Relaxed crystal structures

NaNbO3 (R3c), relaxed in r2SCAN+U:
{"group": "R3c", "cell": {"a": 5.488, "c": 13.768}, "sites": [["Na", "6a", 0, 0, 0.272], ["Nb", "6a", 0, 0, 0.0116], ["O", "18b", 0.0989, 0.3366, 0.0787]]}

RbNbO3 (Amm2), relaxed in r2SCAN+U:
{"group": "Amm2", "cell": {"a": 3.981, "b": 5.865, "c": 5.907}, "sites": [["Rb", "2a", 0, 0, 0.018], ["Nb", "2b", 0.5, 0, 0.4961], ["O", "2a", 0, 0, 0.5418], ["O", "4e", 0.5, 0.2395, 0.2921]]}

NbSbO4 (Cc), relaxed in r2SCAN+U:
{"group": "Cc", "cell": {"a": 12.268, "b": 4.899, "c": 5.579, "beta": 100.87}, "sites": [["Sb", "4a", 0, 0.2946, 0.265], ["Nb", "4a", 0.2559, 0.2667, 0.0081], ["O", "4a", 0.2222, -0.0266, 0.7382], ["O", "4a", 0.3227, 0.5443, 0.2306], ["O", "4a", 0.111, 0.4187, 0.9272], ["O", "4a", 0.4212, 0.0828, 0.0401]]}

YNbO4 (Ima2), relaxed in r2SCAN+U:
{"group": "Ima2", "cell": {"a": 10.43, "b": 5.276, "c": 5.354}, "sites": [["Y", "4a", 0, 0, 0], ["Nb", "4b", 0.25, 0.0615, 0.4121], ["O", "8c", 0.1202, 0.6707, 0.8341], ["O", "8c", 0.1348, 0.2048, 0.694]]}

RbNbO3 (P4mm), relaxed in r2SCAN+U:
{"group": "P4mm", "cell": {"a": 3.837, "c": 5.507}, "sites": [["Rb", "1a", 0, 0, 0.025], ["Nb", "1b", 0.5, 0.5, 0.5334], ["O", "1b", 0.5, 0.5, 0.2105], ["O", "2c", 0.5, 0, 0.6225]]}

NaNbO3 (P4mm), relaxed in r2SCAN+U:
{"group": "P4mm", "cell": {"a": 3.916, "c": 4.068}, "sites": [["Na", "1a", 0, 0, 0.025], ["Nb", "1b", 0.5, 0.5, 0.5705], ["O", "1b", 0.5, 0.5, 0.1199], ["O", "2c", 0.5, 0, 0.632]]}

GaNbO4 (Cm), relaxed in r2SCAN+U:
{"group": "Cm", "cell": {"a": 12.732, "b": 3.746, "c": 6.706, "beta": 107.92}, "sites": [["Nb", "2a", 0.103, 0, 0.73], ["Nb", "2a", 0.8137, 0, 0.7279], ["Ga", "2a", 0.1982, 0, 0.3039], ["Ga", "2a", 0.9045, 0, 0.3028], ["O", "2a", 0.0648, 0, 0.4074], ["O", "2a", 0.9462, 0, 0.6529], ["O", "2a", 0.1301, 0, 0.0141], ["O", "2a", 0.8752, 0, 1.0064], ["O", "2a", 0.2683, 0, 0.7003], ["O", "2a", 0.7359, 0, 0.394], ["O", "2a", 0.3571, 0, 0.313], ["O", "2a", 0.6473, 0, 0.7346]]}

ScNbO4 (Cm), relaxed in r2SCAN+U:
{"group": "Cm", "cell": {"a": 12.964, "b": 3.882, "c": 6.887, "beta": 107.24}, "sites": [["Nb", "2a", 0.103, 0, 0.73], ["Nb", "2a", 0.8109, 0, 0.7327], ["Sc", "2a", 0.2015, 0, 0.3127], ["Sc", "2a", 0.9018, 0, 0.3175], ["O", "2a", 0.0668, 0, 0.4248], ["O", "2a", 0.9476, 0, 0.6677], ["O", "2a", 0.1313, 0, 0.0069], ["O", "2a", 0.8705, 0, 1], ["O", "2a", 0.2692, 0, 0.7], ["O", "2a", 0.746, 0, 0.4086], ["O", "2a", 0.3577, 0, 0.3059], ["O", "2a", 0.646, 0, 0.7329]]}

NbReO6 (R3), relaxed in r2SCAN+U:
{"group": "R3", "cell": {"a": 5.316, "c": 13.395}, "sites": [["Nb", "3a", 0, 0, 0], ["Re", "3a", 0, 0, 0.494], ["O", "9b", 0.1105, 0.346, 0.0647], ["O", "9b", 0.342, 0.2338, 0.8921]]}

NbReO6 (P4), relaxed in r2SCAN+U:
{"group": "P4", "cell": {"a": 5.253, "c": 4.038}, "sites": [["Nb", "1a", 0, 0, 0.082], ["Re", "1b", 0.5, 0.5, 0.9285], ["O", "1a", 0, 0, 0.5193], ["O", "1b", 0.5, 0.5, 0.5058], ["O", "4d", 0.3066, 0.2161, 0.0085]]}

NbReO6 (P1), relaxed in r2SCAN+U:
{"group": "P1", "cell": {"a": 5.269, "b": 5.279, "c": 4.016, "alpha": 89.82, "beta": 89.81, "gamma": 89.74}, "sites": [["Nb", "1a", 0.028, 0, 0.078], ["Re", "1a", 0.5198, 0.5025, 0.9291], ["O", "1a", 0.0107, -0.0067, 0.519], ["O", "1a", 0.5143, 0.4977, 0.5038], ["O", "1a", 0.315, 0.2139, 0.014], ["O", "1a", 0.7895, 0.2956, 0.0055], ["O", "1a", 0.7066, 0.7778, 0.0031], ["O", "1a", 0.2273, 0.6861, 0.0089]]}

BiNbO4 (Cc), relaxed in r2SCAN+U:
{"group": "Cc", "cell": {"a": 12.154, "b": 4.978, "c": 5.69, "beta": 100.62}, "sites": [["Bi", "4a", 0, 0.281, 0.265], ["Nb", "4a", 0.2545, 0.2589, 0.0407], ["O", "4a", 0.2097, -0.0173, 0.7516], ["O", "4a", 0.315, 0.5255, 0.2666], ["O", "4a", 0.1058, 0.4114, 0.9579], ["O", "4a", 0.4113, 0.0907, 0.0551]]}

NbReO6 (P1), relaxed in r2SCAN+U:
{"group": "P1", "cell": {"a": 5.313, "b": 5.389, "c": 5.384, "alpha": 60.01, "beta": 59.76, "gamma": 88.28}, "sites": [["Nb", "1a", 0.945, 0.955, 0.09], ["Re", "1a", 0.4593, 0.4655, 0.0668], ["O", "1a", 0.7539, 0.2805, 0.0757], ["O", "1a", 0.6805, 0.7518, 0.0906], ["O", "1a", 0.3152, 0.2519, 0.9822], ["O", "1a", 0.2604, 0.7473, 0.9728], ["O", "1a", 0.2011, 0.2628, 0.5171], ["O", "1a", 0.7909, 0.7461, 0.5499]]}

RbNbO3 (R3m), relaxed in r2SCAN+U:
{"group": "R3m", "cell": {"a": 5.778, "c": 7.116}, "sites": [["Rb", "3a", 0, 0, 0.016], ["Nb", "3a", 0, 0, 0.4978], ["O", "9b", 0.1629, 0.3258, 0.3668]]}
